Relaxed structures: Pnma Ni2Si(001) on Pnma MoO3(100)

4 cells of Ni2Si(001) on 5 of MoO3(100), with [010] along [010]; the film is strained by −0.3% and −0.7% in the plane and +0.7% along its normal. The learned potential PET-MAD placed the film on the substrate, for up to three pairs of terminations. DFT then relaxed up to 6 Å on each side of the interface, with the rest of the substrate held and the rest of the film rigid, and the same atoms of each slab alone.

The strained slab of Pnma Ni2Si(001) alone (64 Ni and 32 Si atoms), relaxed in r2SCAN+rVV10:
96
Lattice="3.6869 0 0 0 19.5073 0 0 0 26.88" pbc="T T F"
Ni 2.763 3.787 6.871
Ni 2.763 8.664 6.87
Ni 2.763 13.54 6.87
Ni 2.763 18.416 6.871
Si 0.92 2.605 7.336
Si 0.92 7.482 7.335
Si 0.92 12.358 7.335
Si 0.92 17.234 7.335
Ni 0.92 0.326 7.747
Ni 0.92 5.203 7.747
Ni 0.92 10.08 7.747
Ni 0.92 14.956 7.747
Ni 2.763 1.904 8.559
Ni 2.763 6.781 8.559
Ni 2.763 11.658 8.559
Ni 2.763 16.534 8.56
Si 2.763 4.545 8.962
Si 2.763 9.422 8.962
Si 2.763 14.298 8.962
Si 2.763 19.176 8.962
Ni 0.92 3.301 9.664
Ni 0.92 8.178 9.664
Ni 0.92 13.055 9.664
Ni 0.92 17.931 9.663
Ni 0.92 0.872 10.213
Ni 0.92 5.749 10.213
Ni 0.92 10.626 10.213
Ni 0.92 15.503 10.213
Si 2.763 2.107 10.865
Si 2.763 6.984 10.865
Si 2.763 11.86 10.865
Si 2.763 16.737 10.865
Ni 2.763 4.371 11.251
Ni 2.763 9.248 11.251
Ni 2.763 14.125 11.251
Ni 2.763 19.002 11.251
Ni 0.919 2.696 12.113
Ni 0.919 7.573 12.113
Ni 0.919 12.45 12.113
Ni 0.919 17.327 12.113
Si 0.92 0.1 12.467
Si 0.92 4.977 12.467
Si 0.92 9.853 12.467
Si 0.92 14.73 12.467
Ni 2.763 1.295 13.143
Ni 2.763 6.172 13.143
Ni 2.763 11.049 13.143
Ni 2.763 15.925 13.143
Ni 2.762 3.735 13.727
Ni 2.762 8.612 13.727
Ni 2.762 13.488 13.727
Ni 2.762 18.365 13.727
Si 0.92 2.541 14.404
Si 0.92 7.418 14.404
Si 0.92 12.295 14.404
Si 0.92 17.172 14.404
Ni 0.92 0.24 14.772
Ni 0.92 5.117 14.772
Ni 0.92 9.994 14.772
Ni 0.92 14.871 14.772
Ni 2.763 1.889 15.611
Ni 2.763 6.765 15.611
Ni 2.763 11.642 15.611
Ni 2.763 16.519 15.611
Si 2.763 4.477 15.999
Si 2.763 9.354 15.999
Si 2.763 14.231 15.999
Si 2.763 19.108 15.999
Ni 0.919 3.263 16.665
Ni 0.919 8.139 16.665
Ni 0.919 13.016 16.665
Ni 0.919 17.893 16.665
Ni 0.919 0.818 17.187
Ni 0.919 5.695 17.187
Ni 0.919 10.571 17.187
Ni 0.919 15.448 17.187
Si 2.764 2.051 17.9
Si 2.764 6.928 17.9
Si 2.764 11.805 17.9
Si 2.764 16.681 17.9
Ni 2.762 4.288 18.317
Ni 2.762 9.165 18.317
Ni 2.762 14.042 18.317
Ni 2.762 18.919 18.317
Ni 0.919 2.706 19.12
Ni 0.919 7.583 19.12
Ni 0.919 12.46 19.12
Ni 0.919 17.337 19.12
Si 0.918 0.144 19.487
Si 0.918 5.021 19.487
Si 0.918 9.898 19.487
Si 0.918 14.775 19.487
Ni 2.761 1.299 20.004
Ni 2.761 6.176 20.004
Ni 2.761 11.053 20.004
Ni 2.761 15.93 20.004
